Relaxed surfaces of Mn5Si3 (P63/mcm)

Miller indices refer to the conventional cell with roughly a = 6.8 Å, c = 4.7 Å. A slab's termination, or an adsorbate's site, needn't be the most stable one. Unless it was free, the lattice is the bulk crystal's, which may come from another functional.

A (11-22) slab (60 Mn and 36 Si atoms), relaxed in PBEsol:
96
Lattice="8.0786 0 0 0 11.6028 0 0 0 24.7632" pbc="T T F"
Si 2.764 0 7.058
Mn 6.502 1.36 7.312
Mn 6.502 10.242 7.312
Si 3.141 3.481 7.437
Si 3.141 8.122 7.437
Mn 1.513 1.896 7.521
Mn 5.487 3.939 7.469
Mn 5.487 7.664 7.469
Mn 1.513 9.707 7.521
Si 7.78 3.463 7.747
Si 7.78 8.14 7.747
Mn 3.362 5.801 7.812
Si 0.214 0 8.143
Mn 4.15 1.384 8.248
Mn 7.745 5.801 8.198
Mn 4.15 10.219 8.248
Si 5.446 5.801 9.02
Mn 1.438 4.358 9.052
Mn 1.438 7.245 9.052
Si 5.916 2.366 9.403
Si 5.916 9.236 9.403
Mn 0.173 1.926 9.5
Mn 4.205 3.886 9.521
Mn 4.205 7.717 9.521
Mn 0.173 9.677 9.5
Mn 2.283 0 9.605
Mn 6.127 0 9.556
Si 2.452 2.32 9.749
Si 2.452 9.283 9.749
Mn 6.939 4.399 10.08
Mn 6.939 7.204 10.08
Si 2.917 5.801 10.169
Si 0.112 0 10.864
Mn 4.181 1.38 10.952
Mn 4.181 10.223 10.952
Si 0.608 3.491 11.239
Si 0.608 8.112 11.239
Mn 6.972 1.925 11.437
Mn 2.914 3.879 11.449
Mn 0.761 5.801 11.382
Mn 2.914 7.723 11.449
Mn 6.972 9.677 11.437
Mn 5.028 5.801 11.499
Si 5.218 3.504 11.637
Si 5.218 8.099 11.637
Mn 1.627 1.378 11.923
Mn 1.627 10.225 11.923
Si 5.726 0 11.979
Mn 6.954 4.423 12.84
Si 2.854 5.801 12.785
Mn 6.954 7.18 12.84
Si 3.362 2.297 13.126
Si 3.362 9.305 13.126
Mn 3.552 0 13.264
Mn 5.666 1.922 13.315
Mn 1.609 3.876 13.326
Mn 1.609 7.727 13.326
Mn 5.666 9.681 13.315
Mn 7.819 0 13.381
Si 7.972 2.31 13.524
Si 7.972 9.292 13.524
Mn 4.399 4.421 13.811
Mn 4.399 7.181 13.811
Si 0.39 5.801 13.899
Si 5.663 0 14.594
Mn 1.642 1.403 14.684
Mn 1.642 10.2 14.684
Si 6.128 3.482 15.014
Si 6.128 8.121 15.014
Mn 4.375 1.915 15.242
Mn 2.454 5.801 15.207
Mn 6.297 5.801 15.159
Mn 4.375 9.688 15.242
Mn 0.329 3.875 15.263
Mn 0.329 7.728 15.263
Si 2.664 3.435 15.36
Si 2.664 8.168 15.36
Si 3.135 0 15.743
Mn 7.143 1.444 15.712
Mn 7.143 10.159 15.712
Mn 4.431 4.418 16.516
Mn 4.431 7.185 16.516
Mn 0.836 0 16.565
Si 0.287 5.801 16.621
Mn 5.218 0 16.951
Si 0.8 2.339 17.017
Si 0.8 9.264 17.017
Mn 7.067 3.905 17.242
Mn 7.067 7.698 17.242
Mn 3.094 1.863 17.294
Si 5.44 2.32 17.326
Si 5.44 9.283 17.326
Mn 3.094 9.74 17.294
Mn 2.078 4.441 17.451
Mn 2.078 7.162 17.451
Si 5.816 5.801 17.705

A (10-12) slab (60 Mn and 36 Si atoms), relaxed in PBEsol:
96
Lattice="6.664 0 0 0 12.4691 0 0 0 26.5931" pbc="T T F"
Si 4.695 2.829 7.098
Si 5.301 9.063 7.098
Mn 3.097 1.17 7.443
Mn 0.235 7.404 7.443
Si 0.721 5.091 7.761
Si 2.611 11.326 7.761
Mn 2.718 3.824 7.935
Mn 0.614 10.059 7.935
Mn 4.974 4.919 8.143
Mn 5.022 11.154 8.143
Mn 0.09 2.897 8.187
Mn 3.243 9.132 8.187
Si 5.311 0.977 8.621
Si 4.685 7.212 8.621
Mn 2.579 6.229 8.685
Mn 0.753 12.464 8.685
Si 2.012 1.977 9.333
Si 1.32 8.212 9.333
Mn 3.353 0.112 9.666
Mn 4.154 2.824 9.651
Mn 6.643 6.347 9.666
Mn 5.842 9.058 9.651
Mn 1.752 4.14 10.147
Si 5.98 4.116 10.145
Mn 1.58 10.374 10.147
Si 4.016 10.351 10.145
Mn 6.648 1.921 10.411
Mn 3.348 8.156 10.411
Mn 4.109 5.425 10.634
Mn 5.887 11.659 10.634
Si 1.338 0.051 11.016
Si 1.994 6.285 11.016
Si 4.643 1.143 11.371
Si 5.353 7.378 11.371
Mn 2.56 2.035 11.734
Mn 0.772 8.27 11.734
Mn 6.658 5.51 11.86
Mn 3.338 11.745 11.86
Si 0.705 3.304 12.239
Mn 4.873 3.293 12.237
Si 2.627 9.538 12.239
Mn 5.123 9.527 12.237
Mn 6.657 1.112 12.576
Mn 3.339 7.347 12.576
Mn 2.542 4.6 12.754
Mn 0.79 10.835 12.754
Si 4.645 5.449 13.081
Si 5.351 11.684 13.081
Si 2.019 0.33 13.513
Si 1.313 6.565 13.513
Mn 4.122 1.179 13.839
Mn 5.874 7.414 13.839
Mn 0.007 4.667 14.017
Mn 3.325 10.902 14.017
Mn 1.791 2.487 14.356
Si 5.959 2.475 14.354
Mn 1.541 8.721 14.356
Si 4.037 8.71 14.354
Mn 0.006 0.269 14.733
Mn 3.326 6.504 14.733
Mn 4.104 3.744 14.859
Mn 5.892 9.979 14.859
Si 2.021 4.636 15.222
Si 1.311 10.871 15.222
Si 5.326 5.729 15.577
Si 4.67 11.963 15.577
Mn 2.555 0.355 15.959
Mn 0.777 6.589 15.959
Mn 0.016 3.858 16.182
Mn 3.316 10.093 16.182
Mn 4.912 1.64 16.446
Si 0.684 1.663 16.448
Si 2.648 7.898 16.448
Mn 5.084 7.874 16.446
Mn 2.51 2.956 16.942
Mn 3.311 5.667 16.928
Mn 0.822 9.19 16.942
Mn 0.021 11.902 16.927
Si 4.652 3.802 17.26
Si 5.344 10.037 17.26
Mn 5.911 5.785 17.908
Mn 4.085 12.02 17.908
Si 1.353 4.802 17.972
Si 1.979 11.037 17.972
Mn 6.574 2.883 18.406
Mn 3.421 9.117 18.406
Mn 1.69 0.86 18.451
Mn 1.642 7.095 18.45
Mn 3.946 1.955 18.658
Mn 6.05 8.19 18.658
Si 5.943 0.688 18.832
Si 4.053 6.923 18.832
Mn 3.567 4.609 19.15
Mn 6.429 10.844 19.15
Si 1.969 2.951 19.495
Si 1.363 9.186 19.495

A (21-30) slab (60 Mn and 36 Si atoms, net moment 15 μB), relaxed in PBEsol:
96
Lattice="4.5666 0 0 0 17.6709 0 0 0 26.5782" pbc="T T F"
Si 1.142 17.147 7.126
Si 1.142 3.026 7.151
Mn 1.142 9.842 7.28
Si 3.425 8.711 7.412
Mn 0.001 15.084 7.552
Mn 2.282 15.084 7.552
Si 1.142 7.471 7.775
Mn 1.142 12.505 7.809
Mn 3.425 3.943 7.928
Mn 1.142 5.188 7.933
Mn 2.31 1.28 8.168
Mn 4.54 1.28 8.168
Si 3.425 13.166 8.154
Si 3.425 16.938 8.27
Mn 3.425 6.486 8.393
Mn 3.425 10.883 8.366
Si 1.142 10.78 9.417
Si 1.142 14.372 9.395
Mn 1.142 3.445 9.509
Mn 1.142 16.68 9.546
Mn 0.009 8.71 9.57
Mn 2.274 8.71 9.57
Si 3.425 2.498 9.813
Mn 1.142 6.26 9.929
Mn 3.425 15.211 9.99
Si 1.142 1.193 10.215
Mn 2.311 12.575 10.343
Mn 4.539 12.575 10.343
Mn 3.425 0.111 10.518
Mn 3.425 4.707 10.473
Si 3.425 6.997 10.683
Si 3.425 10.49 10.699
Si 1.142 4.521 11.52
Si 1.142 8.06 11.55
Mn 1.142 14.877 11.607
Mn 2.288 2.475 11.849
Mn 4.562 2.475 11.849
Mn 1.142 10.339 11.762
Si 3.425 13.877 11.946
Mn 1.142 17.555 12.118
Mn 3.425 8.83 12.26
Si 1.142 12.547 12.398
Mn 0.006 6.273 12.583
Mn 2.277 6.273 12.583
Mn 3.425 16.057 12.655
Si 3.425 0.67 12.808
Mn 3.425 11.512 12.778
Si 3.425 4.246 12.894
Si 1.142 15.859 13.684
Si 1.142 1.764 13.77
Mn 1.142 8.593 13.8
Mn 1.142 4.048 13.923
Mn 2.289 13.832 13.995
Mn 4.561 13.832 13.995
Si 3.425 7.558 14.18
Mn 1.142 11.275 14.318
Mn 3.425 2.55 14.46
Si 1.142 6.228 14.632
Mn 0.005 17.63 14.729
Mn 2.279 17.63 14.729
Mn 3.425 9.766 14.816
Mn 3.425 5.228 14.971
Si 3.425 12.045 15.028
Si 3.425 15.584 15.058
Si 1.142 9.615 15.879
Si 1.142 13.108 15.896
Mn 1.142 2.324 16.06
Mn 1.142 15.398 16.105
Mn 0.027 7.53 16.235
Mn 2.256 7.53 16.235
Si 3.425 1.241 16.363
Mn 1.142 4.894 16.589
Mn 3.425 13.845 16.649
Si 1.142 17.607 16.765
Mn 3.425 3.425 17.032
Mn 2.293 11.395 17.008
Mn 4.557 11.395 17.008
Mn 3.425 16.66 17.069
Si 3.425 5.733 17.183
Si 3.425 9.325 17.162
Mn 1.142 9.222 18.212
Mn 1.142 13.619 18.185
Si 1.142 3.167 18.308
Mn 0.027 1.154 18.41
Mn 2.257 1.154 18.41
Si 1.142 6.939 18.424
Mn 3.425 14.917 18.645
Mn 1.142 16.162 18.65
Mn 3.425 7.6 18.769
Si 3.425 12.634 18.803
Mn 2.285 5.021 19.026
Mn 4.565 5.021 19.026
Si 1.142 11.394 19.166
Mn 3.425 10.263 19.298
Si 3.425 17.079 19.427
Si 3.425 2.958 19.453

A (10-10) slab (20 Mn and 12 Si atoms), relaxed in PBEsol:
32
Lattice="4.5666 0 0 0 6.664 0 0 0 24.6953" pbc="T T F"
Si 1.142 1.337 7.086
Si 3.425 5.327 7.086
Mn 0 3.332 7.541
Mn 2.283 3.332 7.541
Mn 3.425 0.808 7.981
Mn 1.142 5.856 7.981
Mn 1.142 1.535 9.441
Mn 3.425 5.129 9.441
Si 3.425 2.636 9.451
Si 1.142 4.028 9.451
Mn 3.425 0.794 10.835
Mn 1.142 5.87 10.835
Mn 0 3.332 11.369
Mn 2.283 3.332 11.369
Si 1.142 1.31 11.747
Si 3.425 5.354 11.747
Si 3.425 2.022 12.948
Si 1.142 4.642 12.948
Mn 0 0 13.327
Mn 2.283 0 13.327
Mn 1.142 2.538 13.86
Mn 3.425 4.126 13.86
Si 1.142 0.696 15.244
Si 3.425 5.968 15.244
Mn 3.425 1.797 15.254
Mn 1.142 4.867 15.254
Mn 1.142 2.524 16.714
Mn 3.425 4.14 16.714
Mn 0 0 17.154
Mn 2.283 0 17.154
Si 3.425 1.995 17.609
Si 1.142 4.669 17.609

A (11-21) slab (80 Mn and 48 Si atoms), relaxed in PBEsol:
128
Lattice="11.3059 0 0 0 11.6028 0 0 0 25.2238" pbc="T T F"
Si 3.98 5.801 7.029
Mn 2.327 4.22 7.138
Mn 2.327 7.382 7.138
Si 0.566 5.801 7.181
Si 3.706 2.369 7.527
Si 3.706 9.233 7.527
Si 9.2 3.42 7.602
Si 9.2 8.182 7.602
Mn 3.858 0 7.987
Mn 9.533 5.801 7.969
Mn 5.953 1.884 8.292
Mn 5.953 9.718 8.292
Mn 0.19 3.842 8.399
Mn 0.19 7.76 8.399
Mn 1.535 1.446 8.463
Mn 7.099 4.424 8.53
Mn 7.099 7.178 8.53
Mn 1.535 10.157 8.463
Mn 10.034 1.366 8.686
Mn 4.541 4.391 8.689
Mn 4.541 7.212 8.689
Mn 10.034 10.236 8.686
Mn 2.246 5.801 9.264
Si 2.332 3.497 9.446
Si 2.332 8.106 9.446
Si 7.943 2.325 9.46
Si 7.943 9.278 9.46
Mn 7.939 0 9.639
Si 5.462 0 9.783
Si 11.086 5.801 9.787
Mn 4.066 1.915 9.856
Mn 9.684 3.881 9.893
Mn 9.684 7.721 9.893
Mn 4.066 9.687 9.856
Si 2.666 0 10.057
Si 8.328 5.801 10.071
Si 0.088 2.356 10.301
Si 5.749 3.413 10.34
Si 5.749 8.19 10.34
Si 0.088 9.247 10.301
Mn 0.242 0 10.488
Mn 5.889 5.801 10.563
Mn 9.225 1.445 11.237
Mn 2.224 1.946 11.244
Mn 3.56 4.407 11.212
Mn 3.56 7.196 11.212
Mn 2.224 9.656 11.244
Mn 9.225 10.158 11.237
Mn 6.455 1.379 11.338
Mn 7.85 3.86 11.279
Mn 0.837 4.422 11.271
Mn 0.837 7.181 11.271
Mn 7.85 7.743 11.279
Mn 6.455 10.223 11.338
Mn 4.189 0 12.01
Mn 9.825 5.801 12.031
Si 4.321 2.287 12.213
Si 9.984 3.512 12.202
Si 9.984 8.091 12.202
Si 4.321 9.316 12.213
Si 1.737 0 12.492
Mn 0.375 1.921 12.592
Mn 5.994 3.881 12.631
Si 7.365 5.801 12.55
Mn 5.994 7.722 12.631
Mn 0.375 9.682 12.592
Si 10.31 0 12.673
Si 4.632 5.801 12.732
Si 7.691 2.29 13.021
Si 2.048 3.514 13.011
Si 2.048 8.089 13.011
Si 7.691 9.313 13.021
Mn 7.851 0 13.192
Mn 2.18 5.801 13.215
Mn 9.826 1.942 13.944
Mn 11.22 4.422 13.886
Mn 11.22 7.181 13.886
Mn 9.826 9.661 13.944
Mn 2.809 1.395 14.012
Mn 5.533 1.379 13.953
Mn 4.145 3.855 13.98
Mn 8.45 4.356 13.986
Mn 8.45 7.246 13.986
Mn 4.145 7.748 13.98
Mn 2.809 10.208 14.012
Mn 5.533 10.224 13.953
Mn 0.48 0 14.661
Mn 6.128 5.801 14.736
Si 0.621 2.388 14.884
Si 6.282 3.445 14.923
Si 6.282 8.157 14.923
Si 0.621 9.215 14.884
Si 9.347 0 15.152
Si 3.704 5.801 15.167
Mn 7.992 1.92 15.33
Mn 7.992 9.683 15.33
Si 6.589 0 15.437
Mn 2.303 3.886 15.368
Si 0.907 5.801 15.441
Mn 2.303 7.717 15.368
Mn 9.736 5.801 15.585
Si 4.037 2.304 15.776
Si 9.733 3.477 15.763
Si 9.733 8.126 15.763
Si 4.037 9.299 15.776
Mn 4.122 0 15.962
Mn 1.829 1.41 16.536
Mn 7.642 4.435 16.538
Mn 7.642 7.168 16.538
Mn 1.829 10.193 16.536
Mn 10.576 1.377 16.693
Mn 10.576 10.226 16.693
Mn 6.18 1.959 16.823
Mn 4.834 4.354 16.763
Mn 4.834 7.249 16.763
Mn 6.18 9.644 16.823
Mn 0.416 3.917 16.932
Mn 0.416 7.686 16.932
Mn 2.511 5.801 17.236
Mn 8.143 0 17.254
Si 8.475 2.381 17.621
Si 8.475 9.221 17.621
Si 2.662 3.433 17.698
Si 2.662 8.169 17.698
Si 5.804 0 18.042
Mn 4.048 1.589 18.086
Mn 4.048 10.013 18.086
Si 2.403 0 18.191

A (21-32) slab (80 Mn and 48 Si atoms, net moment 3.1 μB), relaxed in PBEsol:
128
Lattice="8.0786 0 0 -2.9158 13.8342 0 0 0 27.2296" pbc="T T F"
Si -0.5 4.579 7.105
Mn 0.577 8.599 7.407
Si 2.889 1.547 7.618
Mn 1.516 6.019 7.592
Si 2.292 12.572 7.711
Mn 0.055 13.116 7.747
Mn 1.31 3.266 7.843
Mn -1.308 6.792 7.78
Mn 4.196 3.494 8.114
Si 2.739 7.998 8.237
Mn 2.776 10.402 8.221
Si 0.345 10.766 8.284
Mn 6.864 2.593 8.491
Si 5.067 10.47 8.64
Mn 0.74 0.684 8.772
Mn 4.917 0.732 8.917
Si 5.939 4.814 8.975
Mn 4.178 6.334 9.032
Mn -1.266 9.079 9.287
Mn -1.335 12.035 9.28
Mn 3.981 12.615 9.308
Si 2.474 4.632 9.375
Mn 0.179 5.04 9.386
Si 0.279 7.318 9.411
Mn 2.932 2.391 9.871
Mn 1.475 9.309 9.856
Si 2.829 0.028 10.006
Si 0.579 2.776 10.045
Mn 4.159 8.607 10.004
Mn 1.432 12.13 10.099
Si 5.183 2.598 10.295
Mn 6.16 6.635 10.444
Mn 2.261 6.625 10.533
Si 3.173 10.706 10.601
Mn 6.945 1.167 10.79
Mn 4.192 4.703 10.927
Si -0.276 10.536 10.898
Mn 5.494 10.94 10.95
Si -2.535 13.261 10.926
Mn 6.942 4.035 10.984
Mn 1.641 1.345 11.51
Mn 0.175 8.29 11.507
Si 5.922 8.676 11.534
Mn 4.353 0.617 11.63
Si 0.107 5.923 11.597
Mn 1.621 4.194 11.705
Si 2.478 8.495 11.855
Mn 3.361 12.575 11.978
Mn -0.469 12.501 12.098
Si 3.34 2.768 12.2
Mn 4.202 7.063 12.366
Mn 1.451 10.639 12.423
Si -0.121 2.558 12.527
Si 5.736 5.343 12.506
Mn 5.653 2.987 12.566
Mn 4.213 9.914 12.561
Mn 0.328 0.319 13.091
Si 6.096 0.744 13.122
Mn -1.116 7.254 13.085
Mn 1.647 6.513 13.199
Si 5.441 11.811 13.158
Mn -1.124 10.092 13.272
Si 2.635 0.521 13.466
Mn 3.542 4.643 13.553
Mn -0.292 4.562 13.677
Si 0.615 8.684 13.763
Mn 1.603 2.692 14.031
Mn 1.459 12.948 13.957
Mn 4.366 1.951 14.145
Si 5.232 8.461 14.108
Mn 2.922 8.886 14.139
Si 2.972 11.228 14.072
Si 5.592 3.862 14.723
Mn 5.676 6.218 14.664
Si 3.371 6.647 14.703
Mn 4.2 13.126 14.669
Mn -1.117 12.401 14.807
Mn 7.126 2.143 14.864
Si -0.09 6.438 15.029
Mn 0.803 10.539 15.132
Mn 5.052 10.465 15.252
Si 0.772 0.71 15.375
Mn 1.629 5.011 15.525
Si 3.143 3.283 15.633
Mn -1.102 8.589 15.6
Si 5.407 0.53 15.696
Mn 3.075 0.915 15.723
Mn 1.609 7.861 15.72
Mn 4.387 5.17 16.245
Mn -0.942 4.503 16.302
Si 2.869 9.778 16.303
Mn 2.919 12.1 16.28
Si 0.61 12.503 16.332
Mn 4.384 8.038 16.439
Si 5.24 12.333 16.629
Mn 0.989 2.58 16.697
Mn 5.169 2.57 16.786
Si 6.145 6.607 16.934
Mn -1.098 10.909 17.131
Mn 7.17 0.599 17.226
Si 2.671 6.43 17.185
Si 0.422 9.177 17.224
Mn 0.319 6.814 17.358
Mn -1.141 13.73 17.374
Si 2.971 1.888 17.819
Mn 3.072 4.165 17.844
Mn 4.516 0.126 17.943
Si 0.776 4.573 17.854
Mn 4.432 10.424 17.922
Mn 1.67 11.004 17.949
Mn 7.151 2.871 18.198
Si 5.39 4.391 18.254
Mn -1.667 8.473 18.312
Mn 2.511 8.522 18.457
Si 3.346 12.569 18.59
Mn 4.465 6.613 18.738
Si -0.011 12.274 18.946
Si 0.511 1.207 18.993
Mn -2.442 12.638 19.008
Mn -0.946 5.712 19.115
Mn 4.558 2.413 19.45
Mn 1.94 5.939 19.387
Mn 0.279 9.923 19.482
Si -1.957 10.468 19.519
Mn 1.734 3.187 19.638
Si 0.361 7.658 19.611
Mn 2.673 0.606 19.823
Si 3.75 4.626 20.125

A (21-32) slab (80 Mn and 48 Si atoms), relaxed in PBEsol:
128
Lattice="8.0786 0 0 -2.9158 13.8342 0 0 0 26.412" pbc="T T F"
Mn 2.626 0.929 7.032
Mn 1.419 7.481 6.972
Si -0.072 12.29 7.094
Si 0.305 1.02 7.219
Si 4.896 0.747 7.468
Mn 3.917 6.669 7.453
Mn 5.658 4.751 7.75
Si 3.101 8.963 7.69
Mn 1.249 10.449 7.758
Mn 2.343 4.627 7.914
Si -0.412 8.674 8.01
Si 5.355 11.508 8.024
Mn 6.655 2.242 8.063
Mn 5.407 9.237 8.113
Mn 3.92 2.927 8.213
Mn 3.797 13.264 8.152
Si -0.088 4.137 8.392
Mn 0.101 6.437 8.584
Mn -1.454 13.392 8.623
Si 5.886 6.953 8.684
Mn 1.381 2.415 8.94
Mn 1.265 12.709 8.937
Si 2.278 6.703 9.16
Mn -0.671 10.727 9.199
Mn 3.236 10.75 9.202
Si 3.139 0.971 9.435
Si 7.811 0.815 9.741
Mn 4.054 5.281 9.665
Mn 4.083 8.125 9.741
Mn 1.289 8.82 9.677
Mn 5.492 1.193 9.767
Si 5.541 3.492 9.816
Mn 6.854 5.397 10.219
Mn 5.335 12.38 10.265
Mn 1.386 4.613 10.357
Si 5.289 10.031 10.357
Si 3.01 12.784 10.404
Mn -1.259 8.319 10.453
Si -0.455 12.583 10.659
Mn 3.363 2.825 10.823
Mn -0.475 2.788 10.899
Si 0.437 6.868 10.932
Mn 1.282 11.146 11.163
Mn 1.435 0.893 11.256
Si 5.102 6.656 11.295
Si 2.827 9.425 11.278
Mn 4.194 0.175 11.395
Mn 2.768 7.094 11.376
Mn 5.499 4.432 11.905
Si 3.187 4.834 11.94
Mn 4.048 11.327 11.883
Si 5.423 2.079 11.975
Mn -1.286 10.625 11.991
Mn 6.944 0.361 12.091
Si -0.29 4.639 12.259
Mn 0.632 8.741 12.322
Mn 4.89 8.655 12.464
Si -2.319 12.768 12.564
Mn 1.454 3.227 12.751
Mn -1.269 6.805 12.796
Si 2.958 1.499 12.871
Mn 1.461 6.078 12.908
Si 2.312 12.554 12.915
Mn -0.011 12.991 12.956
Mn 4.203 3.391 13.505
Si 2.706 7.969 13.541
Mn 2.759 10.311 13.456
Si 0.436 10.748 13.497
Mn 6.933 2.663 13.616
Mn 4.211 6.242 13.661
Si 5.068 10.535 13.848
Mn 0.775 0.814 13.948
Mn 5.033 0.727 14.09
Si 5.955 4.829 14.153
Mn -1.28 9.107 14.321
Si 0.241 7.389 14.437
Mn 4.034 12.678 14.421
Si 2.477 4.634 14.472
Mn 0.166 5.036 14.507
Mn -1.3 11.976 14.529
Mn 2.896 2.374 15.036
Mn 1.47 9.293 15.017
Si 2.838 0.043 15.134
Si 0.562 2.812 15.117
Mn 4.23 8.575 15.156
Mn 1.467 12.157 15.249
Si 5.227 2.601 15.48
Mn 6.139 6.68 15.513
Mn 2.302 6.643 15.589
Si 3.203 10.719 15.753
Mn 6.923 1.149 15.96
Si -0.261 10.519 16.008
Mn 4.278 4.856 16.055
Mn 5.492 10.923 16.147
Si -2.541 13.272 16.055
Mn 6.889 4.071 16.193
Si 0.124 5.977 16.596
Mn 0.172 8.275 16.645
Mn 4.375 0.648 16.735
Mn 1.582 1.343 16.671
Mn 1.611 4.187 16.747
Si 5.932 8.653 16.672
Si 2.525 8.497 16.977
Mn -0.487 12.552 17.21
Mn 3.42 12.575 17.213
Si 3.386 2.765 17.252
Mn 4.284 7.054 17.472
Mn 1.483 10.594 17.474
Si -0.222 2.515 17.728
Mn 5.563 3.031 17.828
Mn 4.202 9.91 17.789
Si 5.753 5.331 18.02
Mn 1.744 6.541 18.199
Mn 0.258 0.231 18.299
Mn -0.99 7.227 18.35
Mn -1.048 10.039 18.26
Si 6.076 0.795 18.403
Si 5.473 11.795 18.388
Mn 3.321 4.841 18.498
Si 2.564 0.505 18.722
Mn 0.007 4.718 18.663
Mn 1.499 12.853 18.654
Si 0.769 8.722 18.944
Mn 1.748 2.8 18.959
Si 5.359 8.449 19.193
Si 2.818 11.01 19.319
Mn 4.246 1.988 19.44
Mn 3.039 8.537 19.38

A (0001) slab (60 Mn and 36 Si atoms), relaxed in PBEsol with the first 32 atoms held:
96
Lattice="6.664 0 0 0 11.6028 0 0 0 26.8381" pbc="T T F"
Mn 3.332 1.915 11.707
Mn 0 3.887 11.707
Mn 0 7.716 11.707
Mn 3.332 9.688 11.707
Si 2.609 0 12.848
Mn 5.127 0 12.848
Mn 0.781 1.391 12.848
Si 5.351 2.307 12.848
Si 2.019 3.494 12.848
Mn 4.113 4.41 12.848
Mn 1.795 5.801 12.848
Si 5.941 5.801 12.848
Mn 4.113 7.192 12.848
Si 2.019 8.108 12.848
Si 5.351 9.296 12.848
Mn 0.781 10.212 12.848
Mn 3.332 1.915 13.99
Mn 0 3.887 13.99
Mn 0 7.716 13.99
Mn 3.332 9.688 13.99
Mn 1.537 0 15.132
Si 4.055 0 15.132
Mn 5.883 1.391 15.132
Si 1.313 2.307 15.132
Si 4.645 3.494 15.132
Mn 2.551 4.41 15.132
Si 0.723 5.801 15.132
Mn 4.869 5.801 15.132
Mn 2.551 7.192 15.132
Si 4.645 8.108 15.132
Si 1.313 9.296 15.132
Mn 5.883 10.212 15.132
Mn 3.371 1.962 6.96
Mn 0.039 3.84 6.96
Mn 0.039 7.763 6.96
Mn 3.371 9.641 6.96
Si 2.644 0 8.146
Si 5.976 5.801 8.146
Si 5.342 2.333 8.214
Si 2.01 3.469 8.214
Si 2.01 8.134 8.214
Si 5.342 9.27 8.214
Mn 5.12 0 8.43
Mn 0.779 1.381 8.433
Mn 4.111 4.421 8.433
Mn 1.788 5.801 8.43
Mn 4.111 7.182 8.433
Mn 0.779 10.222 8.433
Mn 3.323 1.902 9.386
Mn 6.655 3.899 9.386
Mn 6.655 7.704 9.386
Mn 3.323 9.701 9.386
Mn 1.557 0 10.585
Si 4.037 0 10.594
Mn 5.884 1.399 10.576
Si 1.323 2.331 10.597
Si 4.655 3.471 10.597
Mn 2.552 4.402 10.576
Si 0.705 5.801 10.594
Mn 4.889 5.801 10.585
Mn 2.552 7.2 10.576
Si 4.655 8.132 10.597
Si 1.323 9.272 10.597
Mn 5.884 10.204 10.576
Mn 3.336 1.919 16.306
Mn 0.004 3.883 16.306
Mn 0.004 7.72 16.306
Mn 3.336 9.684 16.306
Si 2.649 0 17.373
Mn 5.076 0 17.377
Mn 0.792 1.405 17.391
Si 5.334 2.326 17.365
Si 2.002 3.475 17.365
Mn 4.124 4.396 17.391
Mn 1.744 5.801 17.377
Si 5.981 5.801 17.373
Mn 4.124 7.207 17.391
Si 2.002 8.128 17.365
Si 5.334 9.276 17.365
Mn 0.792 10.197 17.391
Mn 3.325 1.927 18.696
Mn 6.657 3.875 18.696
Mn 6.657 7.728 18.696
Mn 3.325 9.676 18.696
Mn 1.481 0 19.446
Mn 5.926 1.315 19.441
Mn 2.594 4.487 19.441
Mn 4.813 5.801 19.446
Mn 2.594 7.116 19.441
Mn 5.926 10.288 19.441
Si 3.997 0 19.685
Si 1.338 2.352 19.701
Si 4.67 3.45 19.701
Si 0.665 5.801 19.685
Si 4.67 8.153 19.701
Si 1.338 9.251 19.701
